Relaxed structures: InAl3C3

A uniaxial stress strained InAl3C3 along [0001]. Positive strain is tensile. Indices refer to the conventional cell of the ordered crystal (P-6m2). The atoms and the rest of the lattice relaxed, so that the only stress is the imposed one.

InAl3C3 (P-6m2), -1% uniaxial strain along [0001], relaxed in LDA (GPAW):
{"group": "P-6m2", "cell": {"a": 3.382, "c": 9.259}, "sites": [["Al", "1a", 0, 0, 0], ["Al", "2h", "1/3", "2/3", 0.2259], ["C", "1c", "1/3", "2/3", 0], ["C", "2i", "2/3", "1/3", 0.2782], ["In", "1f", "2/3", "1/3", 0.5]]}

InAl3C3 (P-6m2), -0.5% uniaxial strain along [0001], relaxed in LDA (GPAW):
{"group": "P-6m2", "cell": {"a": 3.379, "c": 9.306}, "sites": [["Al", "1a", 0, 0, 0], ["Al", "2h", "1/3", "2/3", 0.226], ["C", "1c", "1/3", "2/3", 0], ["C", "2i", "2/3", "1/3", 0.2787], ["In", "1f", "2/3", "1/3", 0.5]]}

InAl3C3 (P-6m2), +0.5% uniaxial strain along [0001], relaxed in LDA (GPAW):
{"group": "P-6m2", "cell": {"a": 3.374, "c": 9.4}, "sites": [["Al", "1a", 0, 0, 0], ["Al", "2h", "1/3", "2/3", 0.2261], ["C", "1c", "1/3", "2/3", 0], ["C", "2i", "2/3", "1/3", 0.2798], ["In", "1f", "2/3", "1/3", 0.5]]}

InAl3C3 (P-6m2), +1% uniaxial strain along [0001], relaxed in LDA (GPAW):
{"group": "P-6m2", "cell": {"a": 3.372, "c": 9.447}, "sites": [["Al", "1a", 0, 0, 0], ["Al", "2h", "1/3", "2/3", 0.2262], ["C", "1c", "1/3", "2/3", 0], ["C", "2i", "2/3", "1/3", 0.2803], ["In", "1f", "2/3", "1/3", 0.5]]}

InAl3C3 (P-6m2), +1% uniaxial strain along [0001], other dimensions held, relaxed in LDA (GPAW):
{"group": "P-6m2", "cell": {"a": 3.378, "c": 9.447}, "sites": [["Al", "1a", 0, 0, 0], ["Al", "2h", "1/3", "2/3", 0.2263], ["C", "1c", "1/3", "2/3", 0], ["C", "2i", "2/3", "1/3", 0.2802], ["In", "1f", "2/3", "1/3", 0.5]]}
